Relaxed point defects in RbSn (I41/acd)

Each is one defect in a periodic cell, named by the atoms that it adds and removes. Nearby atoms may have rearranged, and its site needn't be the most stable one. Unless it was free, the lattice is the bulk crystal's, which may come from another functional.

Rb in place of one Sn atom (Rb33Sn31, charge +2, atomic moments summing to 0.4 μB), relaxed in r2SCAN:
64
Lattice="-11.831 0 0 0 -11.831 0 0 0 19.3777" pbc="T T T"
Rb -8.489 -1.56 0.289
Sn -6.923 -10.052 1.291
Sn -5.269 -7.579 1.316
Sn -11.058 -4.153 1.335
Sn -0.666 -1.536 1.273
Rb -1.558 -7.347 2.385
Rb -4.455 -1.518 2.421
Rb -7.279 -4.394 2.539
Rb -10.414 -10.168 2.986
Sn -1.298 -3.56 3.348
Sn -4.801 -9.672 3.356
Sn -7.257 -8.048 3.448
Sn -10.544 -2.151 3.446
Rb -1.706 -11.813 4.895
Rb -10.197 -5.86 4.871
Rb -4.263 -5.943 4.863
Rb -7.531 -0.039 4.901
Sn -1.184 -8.151 6.162
Sn -7.204 -3.711 6.224
Sn -4.639 -2.229 6.176
Sn -10.459 -9.649 6.447
Rb -1.432 -4.365 7.224
Rb -4.504 -10.295 7.27
Rb -7.363 -7.437 7.294
Rb -10.391 -1.537 7.281
Sn -5.147 -4.253 8.273
Sn -6.638 -1.69 8.298
Sn -0.787 -10.114 8.359
Sn -11.133 -7.547 8.373
Rb -2.951 -1.3 9.648
Rb -8.842 -10.565 9.736
Rb -2.952 -7.21 9.667
Rb -8.848 -4.618 9.665
Sn -0.735 -4.249 10.999
Sn -11.049 -1.725 11.015
Sn -5.109 -10.157 11.088
Sn -6.592 -7.605 11.088
Rb -4.474 -4.411 12.001
Rb -1.393 -10.306 12.07
Rb -10.381 -7.442 12.059
Rb -7.283 -1.589 12.081
Sn -7.173 -9.644 13.139
Sn -10.571 -3.75 13.133
Sn -1.277 -2.2 13.069
Sn -4.605 -8.169 13.238
Rb -10.113 -0.059 14.308
Rb -1.738 -5.811 14.42
Rb -4.245 -0.057 14.427
Rb -7.6 -5.927 14.484
Sn -4.777 -3.653 15.776
Sn -1.316 -9.623 15.922
Sn -10.651 -8.273 15.852
Sn -7.314 -2.134 15.974
Rb -7.079 -10.244 16.793
Rb -1.583 -1.725 16.762
Rb -4.499 -7.304 16.946
Rb -10.398 -4.4 16.908
Sn -0.828 -7.586 17.929
Sn -6.654 -4.241 17.961
Sn -5.161 -1.691 17.953
Rb -10.787 -10.723 18.715
Rb -3.274 -10.528 19.32
Rb -8.846 -6.98 19.365
Rb -2.982 -4.551 19.37

Rb in place of one Sn atom (Rb33Sn31, charge -2, atomic moments summing to 0.4 μB), relaxed in r2SCAN:
64
Lattice="-11.831 0 0 0 -11.831 0 0 0 19.3777" pbc="T T T"
Rb -8.577 -1.532 0.175
Sn -6.778 -10.085 1.345
Sn -5.188 -7.542 1.417
Sn -11.068 -4.166 1.402
Sn -0.667 -1.567 1.383
Rb -1.483 -7.381 2.324
Rb -4.466 -1.519 2.343
Rb -7.286 -4.404 2.47
Rb -10.339 -10.24 2.809
Sn -4.696 -9.636 3.444
Sn -1.328 -3.63 3.405
Sn -7.222 -8.093 3.483
Sn -10.531 -2.174 3.527
Rb -1.69 -11.806 4.846
Rb -10.216 -5.902 4.824
Rb -4.231 -5.94 4.841
Rb -7.514 -0.036 4.853
Sn -1.255 -8.123 6.2
Sn -7.197 -3.721 6.241
Sn -4.643 -2.219 6.2
Sn -10.528 -9.63 6.364
Rb -1.428 -4.355 7.216
Rb -4.501 -10.288 7.276
Rb -7.379 -7.434 7.27
Rb -10.384 -1.512 7.279
Sn -5.145 -4.238 8.308
Sn -6.657 -1.683 8.315
Sn -0.795 -10.116 8.36
Sn -11.129 -7.563 8.375
Rb -8.862 -10.527 9.727
Rb -2.97 -7.19 9.709
Rb -8.872 -4.63 9.701
Rb -2.962 -1.275 9.68
Sn -0.732 -4.231 10.948
Sn -5.119 -10.122 11.03
Sn -6.696 -7.596 10.997
Sn -11.098 -1.641 10.965
Rb -4.473 -4.431 12.121
Rb -1.43 -10.254 12.163
Rb -10.42 -7.443 12.196
Rb -7.333 -1.537 12.152
Sn -1.296 -2.208 13.025
Sn -7.187 -9.628 13.078
Sn -10.566 -3.687 13.061
Sn -4.636 -8.122 13.154
Rb -10.214 -11.775 14.439
Rb -4.178 -11.788 14.542
Rb -1.615 -5.984 14.503
Rb -7.645 -6 14.568
Sn -1.359 -9.555 15.833
Sn -4.683 -3.715 15.815
Sn -10.538 -8.153 15.931
Sn -7.283 -2.178 15.932
Rb -7.186 -10.227 16.805
Rb -1.505 -1.794 16.779
Rb -4.395 -7.374 16.893
Rb -10.441 -4.448 16.889
Sn -6.647 -4.279 17.934
Sn -5.156 -1.714 17.928
Sn -0.81 -7.503 17.97
Rb -11.02 -10.754 18.54
Rb -3.168 -10.471 19.254
Rb -8.906 -7.103 19.332
Rb -2.948 -4.608 19.332

Sn in place of one Rb atom (Rb31Sn33, charge +1), relaxed in r2SCAN:
64
Lattice="-11.831 0 0 0 -11.831 0 0 0 19.3777" pbc="T T T"
Rb -8.913 -7.246 0.004
Sn -6.535 -9.956 1.174
Sn -4.95 -7.496 1.354
Sn -11.133 -4.261 1.411
Sn -0.682 -1.639 1.466
Rb -1.185 -7.667 2.344
Rb -7.361 -4.341 2.326
Rb -4.574 -1.422 2.28
Rb -9.568 -10.728 3.071
Sn -7.069 -7.98 3.34
Sn -4.637 -9.641 3.398
Sn -1.407 -3.744 3.439
Sn -10.624 -2.367 3.63
Rb -1.636 -11.694 4.704
Rb -4.135 -6.016 4.699
Rb -10.27 -6.012 4.767
Sn -7.144 -1.149 5.256
Sn -7.187 -3.924 6.235
Sn -4.562 -2.285 6.185
Sn -10.724 -9.504 6.268
Sn -1.443 -8.024 6.318
Rb -4.601 -10.271 7.107
Rb -7.482 -7.656 7.142
Rb -10.497 -1.319 7.218
Rb -1.355 -4.332 7.258
Sn -6.767 -1.614 8.199
Sn -0.893 -10.091 8.344
Sn -11.219 -7.542 8.4
Sn -5.212 -4.129 8.361
Rb -9.032 -10.465 9.719
Rb -3.03 -7.189 9.74
Rb -9.065 -4.683 9.698
Rb -2.896 -1.158 9.746
Sn -5.242 -10.145 10.971
Sn -6.727 -7.561 10.988
Sn -11.104 -1.682 11.008
Sn -0.845 -4.195 11.054
Rb -7.417 -1.501 12.127
Rb -1.452 -10.226 12.153
Rb -10.458 -7.427 12.176
Rb -4.49 -4.391 12.24
Sn -7.267 -9.598 13.072
Sn -4.706 -8.149 13.093
Sn -10.613 -3.701 13.125
Sn -1.29 -2.136 13.135
Rb -10.207 -11.826 14.544
Rb -4.262 -11.812 14.53
Rb -7.599 -5.917 14.546
Rb -1.667 -5.918 14.547
Sn -1.263 -9.622 15.883
Sn -10.538 -8.135 15.878
Sn -4.634 -3.716 15.929
Sn -7.197 -2.204 15.864
Rb -7.365 -10.282 16.865
Rb -4.494 -7.462 16.96
Rb -10.395 -4.403 16.968
Rb -1.422 -1.527 16.99
Sn -0.757 -7.556 17.925
Sn -11.085 -10.107 18.026
Sn -6.677 -4.203 17.994
Sn -5.186 -1.649 17.962
Rb -2.88 -10.514 19.338
Rb -2.926 -4.603 19.374
Rb -8.91 -1.233 19.37

Sn in place of one Rb atom (Rb31Sn33, charge -1), relaxed in r2SCAN:
64
Lattice="-11.831 0 0 0 -11.831 0 0 0 19.3777" pbc="T T T"
Rb -9.069 -7.129 0.017
Rb -2.944 -4.654 0.023
Rb -3.042 -10.623 0.066
Rb -8.484 -1.882 0.538
Sn -5.075 -7.768 1.109
Sn -11.289 -4.096 1.387
Sn -6.779 -10.256 1.46
Sn -0.98 -1.571 1.452
Sn -6.437 -5.137 1.67
Rb -10.475 -10.343 2.328
Rb -1.49 -7.349 2.498
Rb -4.792 -1.821 2.533
Sn -7.275 -7.939 3.219
Sn -4.767 -9.479 3.514
Sn -1.482 -3.628 3.493
Sn -10.768 -2.116 3.52
Rb -9.822 -5.564 4.471
Rb -4.426 -5.68 4.73
Rb -1.792 -11.736 4.826
Rb -7.653 -11.82 4.878
Sn -10.541 -9.533 6.169
Sn -1.263 -8.038 6.226
Sn -7.184 -3.549 6.283
Sn -4.651 -2.064 6.356
Rb -7.354 -7.348 7.145
Rb -1.419 -4.357 7.175
Rb -4.473 -10.212 7.319
Rb -10.457 -1.469 7.289
Sn -0.699 -10.074 8.307
Sn -11.038 -7.51 8.274
Sn -5.172 -4.165 8.364
Sn -6.678 -1.602 8.465
Rb -8.871 -10.502 9.691
Rb -2.929 -7.167 9.671
Rb -8.878 -4.584 9.676
Rb -2.917 -1.264 9.703
Sn -5.139 -10.187 11.097
Sn -6.672 -7.646 11.05
Sn -0.749 -4.199 11.063
Sn -11.069 -1.66 11.112
Rb -1.415 -10.301 12.121
Rb -10.402 -7.444 12.083
Rb -4.485 -4.397 12.087
Rb -7.357 -1.544 12.202
Sn -4.602 -8.102 13.111
Sn -7.135 -9.63 13.221
Sn -10.56 -3.721 13.175
Sn -1.282 -2.205 13.194
Rb -7.591 -5.983 14.545
Rb -1.65 -5.938 14.522
Rb -10.17 -0.005 14.579
Rb -4.251 -0.021 14.585
Sn -4.581 -3.749 15.849
Sn -1.315 -9.669 15.897
Sn -10.599 -8.151 15.896
Sn -7.25 -2.341 16.041
Rb -4.48 -7.555 16.827
Rb -10.43 -4.4 16.998
Rb -1.386 -1.553 17.053
Rb -7.44 -10.446 17.161
Sn -11.124 -10.183 17.987
Sn -0.822 -7.643 17.987
Sn -6.533 -4.479 17.98
Sn -5.135 -1.818 17.984

Sn in place of one Rb atom (Rb31Sn33, charge -3), relaxed in r2SCAN:
64
Lattice="-11.831 0 0 0 -11.831 0 0 0 19.3777" pbc="T T T"
Rb -2.872 -10.673 0.018
Rb -8.47 -6.67 0.529
Sn -5.081 -7.842 1.334
Sn -6.607 -10.392 1.364
Sn -11.028 -4.239 1.428
Sn -0.867 -1.747 1.357
Rb -4.89 -1.943 2.272
Rb -10.328 -10.386 2.379
Rb -1.456 -7.477 2.493
Sn -8.317 -3.438 2.91
Sn -4.533 -9.896 3.387
Sn -1.436 -3.816 3.391
Sn -7.058 -8.388 3.488
Sn -10.795 -2.055 3.682
Rb -4.879 -5.516 4.276
Rb -10.11 -5.94 4.817
Rb -7.638 -0.16 4.776
Rb -1.791 -0.141 4.806
Sn -10.557 -9.691 6.249
Sn -1.279 -8.181 6.228
Sn -7.384 -3.692 6.217
Sn -4.789 -2.254 6.263
Rb -1.63 -4.477 7.062
Rb -4.542 -10.343 7.176
Rb -7.326 -7.404 7.224
Rb -10.474 -1.564 7.345
Sn -0.775 -10.205 8.316
Sn -11.104 -7.638 8.344
Sn -5.222 -4.244 8.413
Sn -6.731 -1.702 8.41
Rb -2.961 -7.196 9.633
Rb -8.883 -4.632 9.646
Rb -2.96 -1.326 9.632
Rb -8.835 -10.526 9.675
Sn -0.698 -4.162 11.017
Sn -5.122 -10.131 11.07
Sn -6.656 -7.582 11.085
Sn -10.991 -1.629 11.129
Rb -1.385 -10.29 12.085
Rb -10.368 -7.428 12.138
Rb -4.419 -4.382 12.055
Rb -7.279 -1.525 12.105
Sn -4.597 -8.074 13.146
Sn -1.25 -2.18 13.144
Sn -7.13 -9.627 13.185
Sn -10.525 -3.693 13.182
Rb -4.162 -11.786 14.524
Rb -7.501 -5.887 14.547
Rb -1.586 -5.889 14.532
Rb -10.083 -11.797 14.558
Sn -4.52 -3.699 15.733
Sn -7.08 -2.198 15.809
Sn -1.174 -9.582 15.893
Sn -10.443 -8.072 15.941
Rb -1.3 -1.522 16.948
Rb -4.393 -7.458 16.959
Rb -7.283 -10.25 17.074
Rb -10.245 -4.42 17.055
Sn -4.986 -1.66 17.829
Sn -6.473 -4.177 17.928
Sn -10.992 -10.104 18.006
Sn -0.642 -7.544 18.025
Rb -2.885 -4.674 19.323
Rb -8.762 -1.407 19.369

Sn in place of one Rb atom (Rb31Sn33, charge -2, atomic moments summing to 0.5 μB), loosely relaxed in r2SCAN:
64
Lattice="-11.831 0 0 0 -11.831 0 0 0 19.3777" pbc="T T T"
Rb -8.971 -7.15 0.009
Rb -3.057 -4.661 0.036
Rb -3.078 -10.643 0.05
Rb -8.473 -1.902 0.566
Sn -5.021 -7.81 1.174
Sn -11.323 -4.088 1.355
Sn -6.756 -10.298 1.46
Sn -1.014 -1.569 1.45
Sn -6.426 -5.274 1.82
Rb -10.448 -10.337 2.335
Rb -1.491 -7.355 2.484
Rb -4.852 -1.883 2.545
Sn -7.236 -8.019 3.319
Sn -4.735 -9.635 3.527
Sn -1.502 -3.642 3.478
Sn -10.795 -2.113 3.507
Rb -9.682 -5.511 4.346
Rb -1.802 -11.743 4.824
Rb -4.4 -5.743 4.793
Rb -7.643 -11.784 4.899
Sn -10.535 -9.532 6.188
Sn -1.255 -8.042 6.232
Sn -7.158 -3.528 6.297
Sn -4.628 -2.056 6.379
Rb -7.377 -7.329 7.146
Rb -1.396 -4.351 7.154
Rb -4.474 -10.202 7.318
Rb -10.435 -1.464 7.268
Sn -0.706 -10.073 8.325
Sn -11.041 -7.507 8.287
Sn -5.163 -4.156 8.39
Sn -6.656 -1.586 8.481
Rb -8.861 -10.487 9.69
Rb -2.927 -7.149 9.677
Rb -8.858 -4.577 9.676
Rb -2.909 -1.248 9.703
Sn -6.655 -7.609 11.028
Sn -0.751 -4.191 11.042
Sn -5.137 -10.161 11.095
Sn -11.055 -1.657 11.089
Rb -1.423 -10.292 12.136
Rb -10.394 -7.435 12.087
Rb -4.493 -4.353 12.113
Rb -7.353 -1.492 12.17
Sn -4.607 -8.07 13.109
Sn -10.545 -3.721 13.144
Sn -7.141 -9.595 13.199
Sn -1.263 -2.199 13.176
Rb -1.664 -5.908 14.539
Rb -7.596 -5.954 14.558
Rb -10.162 -0.011 14.579
Rb -4.277 -0.02 14.589
Sn -4.628 -3.779 15.831
Sn -7.206 -2.29 15.845
Sn -1.334 -9.654 15.895
Sn -10.603 -8.15 15.885
Rb -4.529 -7.538 16.875
Rb -10.387 -4.369 16.987
Rb -1.451 -1.573 17.047
Rb -7.45 -10.501 17.158
Sn -11.148 -10.173 17.985
Sn -0.823 -7.617 17.974
Sn -6.633 -4.422 17.979
Sn -5.196 -1.822 17.953

One Sn vacancy (Rb64Sn63, charge +2), relaxed in r2SCAN:
127
Lattice="-11.831 -11.831 0 11.831 -11.831 0 0 0 19.3777" pbc="T T T"
Rb 3.043 -18.917 0.035
Rb -2.981 -16.416 0.043
Rb 2.953 -13.12 0.008
Rb 8.704 -10.593 0.037
Rb -2.948 -10.526 0.003
Rb -2.957 -4.621 0
Rb -8.735 -13.225 0.105
Sn -6.727 -10.116 1.331
Sn 0.777 -4.194 1.343
Sn -0.677 -1.597 1.297
Sn 0.736 -16.094 1.364
Sn -0.759 -13.526 1.365
Sn 5.144 -10.14 1.378
Sn -5.168 -7.587 1.363
Sn 6.671 -7.592 1.373
Rb -4.478 -13.353 2.441
Rb 7.346 -13.372 2.445
Rb 1.427 -10.308 2.424
Rb -1.427 -7.424 2.409
Rb -1.483 -19.243 2.497
Rb -7.32 -16.25 2.452
Rb 4.494 -16.174 2.459
Rb 1.442 -22.096 2.578
Sn 1.278 -14.056 3.44
Sn -4.683 -9.646 3.427
Sn -1.268 -3.62 3.393
Sn 1.307 -2.178 3.446
Sn -1.282 -15.543 3.465
Sn 7.188 -9.626 3.464
Sn -7.199 -8.095 3.456
Sn 4.642 -8.113 3.461
Rb -1.654 -11.835 4.848
Rb 4.258 -11.829 4.845
Rb -4.258 -5.91 4.842
Rb 1.657 -5.904 4.837
Rb -4.26 -17.741 4.864
Rb 1.658 -17.739 4.863
Rb -7.552 -11.837 4.87
Rb 10.163 -11.822 4.859
Sn -1.269 -19.96 6.213
Sn -7.194 -15.541 6.217
Sn 4.638 -15.54 6.224
Sn -4.637 -14.04 6.219
Sn 7.193 -14.038 6.221
Sn 1.278 -9.626 6.225
Sn -1.271 -8.118 6.22
Sn 1.291 -21.459 6.255
Rb -1.434 -16.218 7.26
Rb 1.434 -13.368 7.254
Rb -4.49 -10.304 7.274
Rb 7.344 -10.304 7.265
Rb -7.348 -7.444 7.27
Rb 4.493 -7.441 7.257
Rb -1.432 -4.378 7.259
Rb 1.43 -1.524 7.261
Sn -0.756 -21.982 8.311
Sn 0.742 -19.419 8.315
Sn -5.165 -16.071 8.302
Sn 6.668 -16.067 8.312
Sn -6.664 -13.513 8.307
Sn 5.167 -13.509 8.31
Sn -0.753 -10.147 8.317
Sn 0.755 -7.594 8.317
Rb -2.953 -19.041 9.672
Rb 2.973 -16.443 9.672
Rb -2.964 -13.124 9.677
Rb 8.864 -13.142 9.673
Rb -8.865 -10.538 9.681
Rb 2.964 -10.539 9.688
Rb -2.966 -7.215 9.691
Rb 2.955 -4.61 9.678
Sn -0.759 -16.056 11.053
Sn 0.774 -13.537 11.075
Sn -5.177 -10.155 11.097
Sn 6.688 -10.15 11.093
Sn -6.674 -7.596 11.084
Sn 5.222 -7.594 11.107
Sn -0.755 -4.228 11.074
Sn 0.754 -1.685 11.05
Rb -1.424 -22.164 12.025
Rb 1.44 -19.267 12.025
Rb -4.534 -16.191 12.048
Rb 7.353 -16.22 12.101
Rb -7.316 -13.366 12.073
Rb 4.479 -13.366 12.099
Rb -1.433 -10.298 12.114
Rb 1.434 -7.441 12.119
Sn -1.269 -14.014 13.15
Sn 1.253 -15.578 13.188
Sn -7.217 -9.621 13.176
Sn 4.668 -9.624 13.191
Sn -4.65 -8.124 13.178
Sn 7.24 -8.146 13.231
Sn 1.28 -3.714 13.151
Sn -1.269 -2.188 13.157
Rb -1.81 -17.576 14.415
Rb -10.123 -11.901 14.387
Rb 4.276 -17.73 14.508
Rb 7.529 -11.886 14.499
Rb -4.232 -11.84 14.519
Rb 1.659 -11.825 14.537
Rb -1.659 -5.922 14.528
Rb 4.239 -5.913 14.533
Sn 1.123 -19.951 15.844
Sn -1.33 -21.457 15.855
Sn 7.175 -15.555 15.908
Sn -4.65 -15.527 15.907
Sn -7.208 -14.03 15.934
Sn 4.629 -14.038 15.905
Sn -1.28 -9.62 15.91
Sn 1.277 -8.123 15.908
Rb -7.238 -10.333 16.925
Rb 1.432 -4.406 16.947
Rb -1.533 -1.616 16.904
Rb 1.459 -16.169 16.965
Rb -1.428 -13.327 16.959
Rb 4.457 -10.314 16.963
Rb -4.45 -7.424 16.955
Rb 7.256 -7.415 16.994
Sn -0.638 -19.752 18.039
Sn -6.661 -16.069 18.007
Sn 5.156 -16.072 17.997
Sn -5.143 -13.517 18.007
Sn 6.644 -13.521 18.003
Sn 0.749 -10.15 17.999
Sn -0.747 -7.591 17.997
Rb 2.945 -7.214 19.372

One Rb vacancy (Rb63Sn64, charge -1), relaxed in r2SCAN:
127
Lattice="-11.831 -11.831 0 11.831 -11.831 0 0 0 19.3777" pbc="T T T"
Rb -2.984 -16.467 0.002
Rb -8.902 -13.145 0.006
Rb 8.858 -10.598 0.028
Rb 2.955 -7.237 0.009
Rb 3.094 -18.796 0.213
Rb 3.089 -13.345 0.178
Sn 0.677 -16.017 1.356
Sn -0.834 -13.473 1.393
Sn -6.672 -10.24 1.403
Sn 5.133 -10.195 1.391
Sn -5.163 -7.688 1.365
Sn 6.655 -7.65 1.374
Sn 0.722 -4.242 1.37
Sn -0.814 -1.697 1.383
Rb 1.439 -22.127 2.413
Rb -1.422 -19.267 2.431
Rb -7.379 -16.252 2.421
Rb 7.035 -13.667 2.424
Rb -4.532 -13.403 2.425
Rb 1.406 -10.343 2.4
Rb -1.468 -7.465 2.444
Sn -1.368 -15.547 3.442
Sn 1.181 -14.034 3.483
Sn -4.602 -9.702 3.456
Sn 7.175 -9.685 3.463
Sn -7.146 -8.191 3.487
Sn 4.629 -8.148 3.474
Sn -1.324 -3.74 3.453
Sn 1.221 -2.217 3.472
Rb 1.905 -17.608 4.629
Rb -4.471 -5.781 4.664
Rb -4.271 -17.776 4.841
Rb -7.593 -11.855 4.845
Rb 10.104 -11.845 4.817
Rb 1.635 -5.918 4.837
Rb 4.218 -11.877 4.852
Rb -1.686 -11.83 4.852
Sn 1.29 -21.44 6.205
Sn -1.248 -19.926 6.201
Sn -7.193 -15.552 6.22
Sn -4.641 -14.043 6.233
Sn 1.269 -9.618 6.225
Sn -1.288 -8.108 6.225
Sn 4.641 -15.484 6.259
Sn 7.193 -14 6.292
Rb -1.393 -16.233 7.21
Rb -4.498 -10.29 7.245
Rb -1.498 -4.403 7.227
Rb 1.417 -13.353 7.275
Rb 7.35 -10.292 7.274
Rb -7.352 -7.417 7.257
Rb 4.476 -7.449 7.266
Rb 1.412 -1.522 7.262
Sn -0.742 -21.962 8.3
Sn 0.776 -19.405 8.288
Sn -5.165 -16.077 8.314
Sn -6.677 -13.525 8.317
Sn -0.758 -10.137 8.317
Sn 0.75 -7.583 8.313
Sn 6.652 -16.05 8.357
Sn 5.166 -13.484 8.381
Rb -2.949 -19.044 9.681
Rb 2.954 -16.44 9.687
Rb -2.96 -13.133 9.677
Rb 8.884 -13.116 9.7
Rb -8.877 -10.528 9.681
Rb 2.954 -10.527 9.696
Rb -2.97 -7.205 9.679
Rb 2.956 -4.617 9.683
Sn -0.762 -16.061 11.061
Sn 0.749 -13.51 11.07
Sn -5.163 -10.157 11.067
Sn 6.669 -10.14 11.076
Sn -6.672 -7.606 11.068
Sn 5.16 -7.59 11.071
Sn -0.747 -4.233 11.059
Sn 0.767 -1.683 11.061
Rb -1.429 -22.134 12.111
Rb 1.432 -19.272 12.111
Rb -4.486 -16.219 12.111
Rb 7.351 -16.219 12.105
Rb -7.346 -13.359 12.111
Rb 4.485 -13.353 12.116
Rb -1.431 -10.305 12.111
Rb 1.432 -7.441 12.112
Sn -1.266 -2.203 13.147
Sn 1.268 -15.545 13.155
Sn -1.283 -14.035 13.157
Sn -7.188 -9.637 13.162
Sn 4.641 -9.621 13.163
Sn -4.638 -8.124 13.155
Sn 7.189 -8.106 13.163
Sn 1.283 -3.713 13.153
Rb -1.656 -17.75 14.541
Rb 4.262 -17.75 14.533
Rb -10.167 -11.822 14.542
Rb -4.259 -11.834 14.545
Rb 1.668 -11.844 14.544
Rb 7.586 -11.82 14.522
Rb -1.655 -5.919 14.527
Rb 4.254 -5.917 14.539
Sn 7.218 -15.54 15.84
Sn -1.257 -21.447 15.92
Sn 1.299 -19.928 15.934
Sn -4.653 -15.551 15.905
Sn 4.653 -14.052 15.863
Sn -7.205 -14.037 15.908
Sn -1.265 -9.631 15.903
Sn 1.289 -8.123 15.91
Rb -4.48 -7.455 16.948
Rb -1.419 -1.525 16.948
Rb 1.456 -16.227 16.964
Rb -1.416 -13.37 16.983
Rb 4.469 -10.37 16.996
Rb -7.36 -10.267 17.016
Rb 7.35 -7.46 16.961
Rb 1.424 -4.397 16.957
Sn 6.703 -13.512 17.93
Sn 0.778 -21.952 18.02
Sn -0.735 -19.413 18.016
Sn -6.68 -16.067 18
Sn 5.219 -16.064 17.96
Sn -5.171 -13.515 17.99
Sn 0.763 -10.161 17.996
Sn -0.745 -7.603 17.997
Rb -2.958 -10.557 19.373
Rb -3.005 -4.654 19.37
